Relaxed structures from a DFT study of WCl6 adsorbed on amorphous SiO2 with 4.1 OH per nm²

They can include metastable forms and reference structures, such as a clean host or a free molecule. Learned potentials proposed many of the starting structures, and made any amorphous part.

A slab (Cl6H12O60Si29W), relaxed in r2SCAN+rVV10 with the first 34 atoms held:
108
Lattice="12.0481 0 0 -0.1842 12.0409 0 0 0 32" pbc="T T F"
H 6.495 8.504 5
H 1.397 2.37 5.221
H 5.891 4.253 5.189
H 11.44 11.547 5.236
O 0.269 11.591 5.618
O 0.771 2.226 5.933
O 8.161 3.645 6.092
H 10.633 4.226 6.212
Si 6.606 3.958 6.436
Si 6.571 8.685 6.449
Si 0.771 0.764 6.654
O 7.192 10.182 6.744
H 2.94 4.14 6.884
Si 9.444 3.98 7.027
O 5.941 2.668 7.147
O 7.549 7.546 7.092
O 5.076 8.57 7.086
O 2.237 0.405 7.21
O 6.488 5.182 7.481
O 9.145 0.083 7.704
O 11.695 0.874 7.784
O 9.067 5.368 7.81
O 3.884 10.753 7.875
O 9.703 2.679 7.951
Si 7.654 6.183 7.968
Si 7.948 10.878 8
Si 3.326 0.06 8.346
Si 10.2 1.178 8.301
Si 4.285 9.267 8.312
O 8.806 9.659 8.647
O 2.967 8.441 8.835
O 6.863 11.426 9.101
O 5.329 9.28 9.562
O 2.308 11.819 9.685
Si 3.014 4.292 8.331
O 2.997 5.887 8.474
O 4.471 1.165 8.661
Si 5.368 2.515 8.67
O 4.386 3.748 8.989
O 1.807 3.576 9.146
O 7.317 6.418 9.535
Si 2.841 7.024 9.579
O 6.532 2.622 9.811
O 10.356 1.094 9.902
Si 9.201 9.466 10.211
O 1.395 6.809 10.286
O 10.692 9.981 10.477
O 11.736 3.277 10.559
O 4.126 7.032 10.583
Si 1.304 3.312 10.666
O 8.999 7.953 10.713
Si 7.113 11.485 10.703
O 9.053 3.176 10.776
Si 10.462 2.357 10.921
Si 4.958 8.403 10.912
O 7.97 0.857 11.036
Si 7.619 2.43 11.005
Si 7.651 7.08 10.964
Si 2.01 0.285 11.141
O 8.184 10.355 11.099
O 1.958 1.92 11.22
O 0.331 11.791 11.365
O 6.404 7.997 11.49
O 1.704 4.589 11.618
Si 1.173 6.13 11.749
O 5.871 11.316 11.725
Si 11.431 10.568 11.789
O 3.97 9.264 11.852
O 7.927 6.043 12.167
O 0.256 9.321 12.331
O 2.764 11.63 12.271
O 10.737 1.82 12.413
O 11.714 6.136 12.367
O 7.15 2.755 12.52
O 1.962 7.177 12.723
O 10.344 11.196 12.838
Si 3.371 10.284 12.958
Si 1.173 8.467 13.362
Si 5.965 11.267 13.375
Si 10.331 0.659 13.467
H 8.024 10.391 13.526
Si 8.229 6.456 13.724
O 9.683 7.204 13.738
O 8.782 0.943 13.821
Cl 4.326 4.073 13.792
Si 11.18 6.632 13.844
O 6.26 0.719 13.945
Si 7.417 1.843 13.868
O 2.287 9.504 13.887
O 7.131 10.241 13.859
O 4.575 10.689 13.939
H 7.002 8.312 14.146
O 7.086 7.372 14.371
O 0.129 7.797 14.41
Cl 1.305 3.19 14.538
O 8.365 5.104 14.625
O 11.284 0.688 14.766
H 11.833 4.758 14.932
H 9.278 4.961 14.933
O 11.088 5.374 14.875
H 11.707 1.506 15.037
H 7.583 3.697 15.045
O 7.317 2.762 15.171
Cl 3.786 1.523 15.711
W 3.281 3.728 15.782
Cl 2.556 5.903 15.776
Cl 5.118 4.252 16.959
Cl 2.054 3.38 17.69

A slab (Cl6H12O60Si29W), relaxed in r2SCAN+rVV10 with the first 34 atoms held:
108
Lattice="12.0481 0 0 -0.1842 12.0409 0 0 0 32" pbc="T T F"
H 6.495 8.504 5
H 1.397 2.37 5.221
H 5.891 4.253 5.189
H 11.44 11.547 5.236
O 0.269 11.591 5.618
O 0.771 2.226 5.933
O 8.161 3.645 6.092
H 10.633 4.226 6.212
Si 6.606 3.958 6.436
Si 6.571 8.685 6.449
Si 0.771 0.764 6.654
O 7.192 10.182 6.744
H 2.94 4.14 6.884
Si 9.444 3.98 7.027
O 5.941 2.668 7.147
O 7.549 7.546 7.092
O 5.076 8.57 7.086
O 2.237 0.405 7.21
O 6.488 5.182 7.481
O 9.145 0.083 7.704
O 11.695 0.874 7.784
O 9.067 5.368 7.81
O 3.884 10.753 7.875
O 9.703 2.679 7.951
Si 7.654 6.183 7.968
Si 7.948 10.878 8
Si 3.326 0.06 8.346
Si 10.2 1.178 8.301
Si 4.285 9.267 8.312
O 8.806 9.659 8.647
O 2.967 8.441 8.835
O 6.863 11.426 9.101
O 5.329 9.28 9.562
O 2.308 11.819 9.685
Si 3.015 4.292 8.331
O 2.999 5.887 8.473
O 4.471 1.165 8.661
Si 5.368 2.515 8.67
O 4.387 3.749 8.989
O 1.809 3.577 9.147
O 7.316 6.418 9.534
Si 2.842 7.024 9.578
O 6.532 2.62 9.812
O 10.355 1.094 9.902
Si 9.2 9.465 10.211
O 1.395 6.808 10.284
O 10.691 9.981 10.478
O 11.734 3.277 10.554
O 4.126 7.032 10.584
Si 1.302 3.312 10.665
O 8.999 7.952 10.713
Si 7.113 11.485 10.703
O 9.052 3.175 10.776
Si 10.461 2.358 10.92
Si 4.957 8.404 10.912
O 7.97 0.856 11.038
Si 7.619 2.429 11.007
Si 7.65 7.08 10.964
Si 2.009 0.286 11.14
O 8.184 10.354 11.1
O 1.957 1.92 11.221
O 0.329 11.793 11.361
O 6.404 7.996 11.491
O 1.699 4.588 11.62
Si 1.171 6.13 11.748
O 5.87 11.313 11.724
Si 11.431 10.57 11.788
O 3.969 9.264 11.852
O 7.925 6.04 12.166
O 0.259 9.324 12.328
O 2.761 11.629 12.271
O 10.74 1.823 12.411
O 11.711 6.139 12.363
O 7.151 2.754 12.522
O 1.96 7.176 12.722
O 10.347 11.198 12.839
Si 3.37 10.283 12.959
Si 1.172 8.467 13.361
Si 5.966 11.263 13.373
Si 10.336 0.663 13.467
H 8.022 10.377 13.516
Si 8.227 6.45 13.723
O 9.68 7.2 13.738
O 8.79 0.951 13.828
Cl 4.339 4.164 13.785
Si 11.178 6.632 13.842
O 6.268 0.713 13.943
Si 7.419 1.843 13.869
O 2.288 9.502 13.888
O 7.13 10.233 13.856
O 4.575 10.69 13.938
H 6.997 8.303 14.147
O 7.082 7.364 14.372
O 0.124 7.8 14.407
Cl 1.349 3.219 14.583
O 8.366 5.098 14.622
O 11.299 0.691 14.759
H 11.845 4.77 14.943
H 9.279 4.954 14.929
O 11.09 5.373 14.872
H 11.7 1.515 15.047
H 7.577 3.694 15.049
O 7.308 2.759 15.174
Cl 3.88 1.619 15.739
W 3.328 3.812 15.792
Cl 2.556 5.971 15.784
Cl 5.174 4.389 16.935
Cl 2.141 3.458 17.725

A slab (Cl6H12O60Si29W), relaxed in r2SCAN+rVV10 with the first 34 atoms held:
108
Lattice="12.0481 0 0 -0.1842 12.0409 0 0 0 32" pbc="T T F"
H 6.495 8.504 5
H 1.397 2.37 5.221
H 5.891 4.253 5.189
H 11.44 11.547 5.236
O 0.269 11.591 5.618
O 0.771 2.226 5.933
O 8.161 3.645 6.092
H 10.633 4.226 6.212
Si 6.606 3.958 6.436
Si 6.571 8.685 6.449
Si 0.771 0.764 6.654
O 7.192 10.182 6.744
H 2.94 4.14 6.884
Si 9.444 3.98 7.027
O 5.941 2.668 7.147
O 7.549 7.546 7.092
O 5.076 8.57 7.086
O 2.237 0.405 7.21
O 6.488 5.182 7.481
O 9.145 0.083 7.704
O 11.695 0.874 7.784
O 9.067 5.368 7.81
O 3.884 10.753 7.875
O 9.703 2.679 7.951
Si 7.654 6.183 7.968
Si 7.948 10.878 8
Si 3.326 0.06 8.346
Si 10.2 1.178 8.301
Si 4.285 9.267 8.312
O 8.806 9.659 8.647
O 2.967 8.441 8.835
O 6.863 11.426 9.101
O 5.329 9.28 9.562
O 2.308 11.819 9.685
Si 3.014 4.292 8.331
O 2.997 5.887 8.474
O 4.471 1.165 8.661
Si 5.368 2.515 8.67
O 4.386 3.748 8.989
O 1.807 3.576 9.146
O 7.317 6.418 9.535
Si 2.841 7.024 9.579
O 6.532 2.622 9.811
O 10.356 1.094 9.902
Si 9.201 9.466 10.211
O 1.395 6.809 10.286
O 10.692 9.981 10.477
O 11.735 3.277 10.558
O 4.126 7.032 10.583
Si 1.303 3.312 10.666
O 8.999 7.953 10.713
Si 7.113 11.485 10.703
O 9.052 3.176 10.776
Si 10.462 2.357 10.921
Si 4.958 8.404 10.912
O 7.97 0.857 11.036
Si 7.619 2.43 11.005
Si 7.651 7.08 10.964
Si 2.01 0.285 11.141
O 8.184 10.355 11.099
O 1.958 1.92 11.22
O 0.331 11.792 11.364
O 6.404 7.997 11.49
O 1.703 4.589 11.618
Si 1.173 6.13 11.749
O 5.87 11.316 11.725
Si 11.431 10.569 11.788
O 3.97 9.264 11.852
O 7.926 6.042 12.167
O 0.256 9.321 12.33
O 2.763 11.629 12.271
O 10.738 1.821 12.413
O 11.713 6.136 12.366
O 7.151 2.755 12.521
O 1.962 7.177 12.723
O 10.345 11.196 12.838
Si 3.37 10.284 12.959
Si 1.173 8.467 13.362
Si 5.965 11.267 13.374
Si 10.333 0.66 13.467
H 8.024 10.39 13.526
Si 8.229 6.455 13.724
O 9.683 7.203 13.738
O 8.783 0.943 13.822
Cl 4.329 4.09 13.789
Si 11.18 6.632 13.843
O 6.261 0.718 13.944
Si 7.418 1.843 13.868
O 2.288 9.503 13.887
O 7.131 10.239 13.859
O 4.575 10.69 13.939
H 7.001 8.31 14.146
O 7.085 7.371 14.371
O 0.128 7.798 14.409
Cl 1.313 3.197 14.545
O 8.365 5.104 14.625
O 11.287 0.69 14.764
H 11.835 4.759 14.933
H 9.278 4.96 14.932
O 11.088 5.374 14.875
H 11.711 1.508 15.035
H 7.582 3.696 15.046
O 7.316 2.761 15.172
Cl 3.803 1.542 15.717
W 3.291 3.746 15.782
Cl 2.557 5.917 15.774
Cl 5.129 4.28 16.954
Cl 2.069 3.398 17.695

A slab (Cl6H12O60Si29W), relaxed in r2SCAN+rVV10 with the first 34 atoms held:
108
Lattice="12.0481 0 0 -0.1842 12.0409 0 0 0 32" pbc="T T F"
H 6.495 8.504 5
H 1.397 2.37 5.221
H 5.891 4.253 5.189
H 11.44 11.547 5.236
O 0.269 11.591 5.618
O 0.771 2.226 5.933
O 8.161 3.645 6.092
H 10.633 4.226 6.212
Si 6.606 3.958 6.436
Si 6.571 8.685 6.449
Si 0.771 0.764 6.654
O 7.192 10.182 6.744
H 2.94 4.14 6.884
Si 9.444 3.98 7.027
O 5.941 2.668 7.147
O 7.549 7.546 7.092
O 5.076 8.57 7.086
O 2.237 0.405 7.21
O 6.488 5.182 7.481
O 9.145 0.083 7.704
O 11.695 0.874 7.784
O 9.067 5.368 7.81
O 3.884 10.753 7.875
O 9.703 2.679 7.951
Si 7.654 6.183 7.968
Si 7.948 10.878 8
Si 3.326 0.06 8.346
Si 10.2 1.178 8.301
Si 4.285 9.267 8.312
O 8.806 9.659 8.647
O 2.967 8.441 8.835
O 6.863 11.426 9.101
O 5.329 9.28 9.562
O 2.308 11.819 9.685
Si 3.013 4.292 8.331
O 2.996 5.887 8.474
O 4.471 1.165 8.661
Si 5.367 2.515 8.67
O 4.386 3.748 8.989
O 1.807 3.575 9.146
O 7.317 6.418 9.535
Si 2.841 7.024 9.579
O 6.532 2.623 9.81
O 10.356 1.094 9.902
Si 9.201 9.466 10.211
O 1.395 6.809 10.286
O 10.693 9.981 10.478
O 11.735 3.276 10.56
O 4.126 7.032 10.583
Si 1.304 3.312 10.666
O 8.999 7.953 10.713
Si 7.113 11.485 10.703
O 9.053 3.176 10.777
Si 10.461 2.357 10.922
Si 4.958 8.403 10.912
O 7.97 0.857 11.035
Si 7.619 2.43 11.005
Si 7.651 7.08 10.964
Si 2.01 0.285 11.141
O 8.184 10.355 11.099
O 1.958 1.92 11.22
O 0.331 11.791 11.365
O 6.404 7.997 11.49
O 1.704 4.589 11.618
Si 1.173 6.129 11.749
O 5.87 11.316 11.725
Si 11.431 10.568 11.789
O 3.969 9.264 11.852
O 7.926 6.043 12.167
O 0.255 9.32 12.331
O 2.764 11.629 12.271
O 10.737 1.82 12.413
O 11.714 6.135 12.367
O 7.149 2.755 12.52
O 1.962 7.176 12.724
O 10.344 11.195 12.838
Si 3.37 10.283 12.958
Si 1.173 8.466 13.363
Si 5.964 11.267 13.375
Si 10.33 0.659 13.467
H 8.024 10.392 13.526
Si 8.229 6.456 13.724
O 9.683 7.204 13.738
O 8.78 0.942 13.82
Cl 4.325 4.069 13.796
Si 11.18 6.631 13.844
O 6.259 0.72 13.944
Si 7.416 1.843 13.867
O 2.287 9.503 13.887
O 7.131 10.241 13.859
O 4.575 10.689 13.939
H 7.002 8.313 14.145
O 7.086 7.374 14.37
O 0.129 7.796 14.41
Cl 1.302 3.189 14.535
O 8.364 5.105 14.626
O 11.281 0.688 14.767
H 11.831 4.756 14.93
H 9.277 4.961 14.933
O 11.087 5.373 14.874
H 11.706 1.506 15.038
H 7.582 3.697 15.044
O 7.317 2.761 15.171
Cl 3.777 1.515 15.708
W 3.277 3.721 15.783
Cl 2.555 5.897 15.781
Cl 5.113 4.238 16.965
Cl 2.045 3.371 17.688

A slab (Cl6H12O60Si29W), relaxed in r2SCAN+rVV10 with the first 34 atoms held:
108
Lattice="12.0481 0 0 -0.1842 12.0409 0 0 0 32" pbc="T T F"
H 6.495 8.504 5
H 1.397 2.37 5.221
H 5.891 4.253 5.189
H 11.44 11.547 5.236
O 0.269 11.591 5.618
O 0.771 2.226 5.933
O 8.161 3.645 6.092
H 10.633 4.226 6.212
Si 6.606 3.958 6.436
Si 6.571 8.685 6.449
Si 0.771 0.764 6.654
O 7.192 10.182 6.744
H 2.94 4.14 6.884
Si 9.444 3.98 7.027
O 5.941 2.668 7.147
O 7.549 7.546 7.092
O 5.076 8.57 7.086
O 2.237 0.405 7.21
O 6.488 5.182 7.481
O 9.145 0.083 7.704
O 11.695 0.874 7.784
O 9.067 5.368 7.81
O 3.884 10.753 7.875
O 9.703 2.679 7.951
Si 7.654 6.183 7.968
Si 7.948 10.878 8
Si 3.326 0.06 8.346
Si 10.2 1.178 8.301
Si 4.285 9.267 8.312
O 8.806 9.659 8.647
O 2.967 8.441 8.835
O 6.863 11.426 9.101
O 5.329 9.28 9.562
O 2.308 11.819 9.685
Si 3.017 4.294 8.329
O 3.015 5.891 8.453
O 4.471 1.165 8.66
Si 5.367 2.515 8.669
O 4.386 3.747 8.988
O 1.81 3.592 9.156
O 7.321 6.417 9.537
Si 2.852 7.017 9.566
O 6.529 2.623 9.81
O 10.355 1.099 9.903
Si 9.194 9.471 10.216
O 1.407 6.777 10.269
O 10.684 9.986 10.498
O 11.732 3.281 10.552
O 4.133 7.026 10.574
Si 1.3 3.307 10.669
O 8.997 7.958 10.717
Si 7.107 11.493 10.704
O 9.042 3.185 10.772
Si 10.452 2.369 10.915
Si 4.958 8.4 10.909
O 7.968 0.863 11.033
Si 7.61 2.436 11.009
Si 7.651 7.082 10.968
Si 2.011 0.278 11.142
O 8.176 10.361 11.101
O 1.946 1.911 11.219
O 0.337 11.772 11.368
O 6.402 7.997 11.491
O 1.701 4.567 11.647
Si 1.185 6.116 11.737
O 5.857 11.334 11.719
O 3.962 9.255 11.845
Si 11.422 10.571 11.809
O 7.931 6.055 12.179
O 11.722 6.122 12.347
O 2.763 11.619 12.27
O 10.719 1.844 12.411
O 0.207 9.309 12.386
O 7.134 2.759 12.522
O 1.965 7.175 12.703
O 10.357 11.237 12.856
Si 3.366 10.271 12.956
Si 1.169 8.446 13.371
Si 5.943 11.287 13.37
Si 10.3 0.704 13.471
H 8.026 10.47 13.567
Si 8.238 6.47 13.734
O 8.737 0.925 13.805
Si 11.204 6.581 13.836
O 9.716 7.167 13.751
O 7.124 10.267 13.84
Si 7.383 1.851 13.874
O 2.279 9.492 13.883
O 4.572 10.671 13.935
O 6.218 0.734 13.951
H 7.048 8.368 14.105
O 7.134 7.439 14.374
O 0.165 7.723 14.429
O 8.327 5.127 14.65
O 11.246 0.948 14.76
O 11.104 5.29 14.832
H 11.822 4.658 14.901
H 9.234 4.93 14.938
H 7.531 3.702 15.068
O 7.321 2.755 15.185
H 11.129 0.371 15.519
Cl 9.869 9.883 15.622
Cl 6.93 9.704 17.023
Cl 9.071 7.313 17.384
W 9.071 9.564 17.768
Cl 9.122 11.848 18.052
Cl 11.241 9.438 18.511
Cl 8.341 9.274 19.911
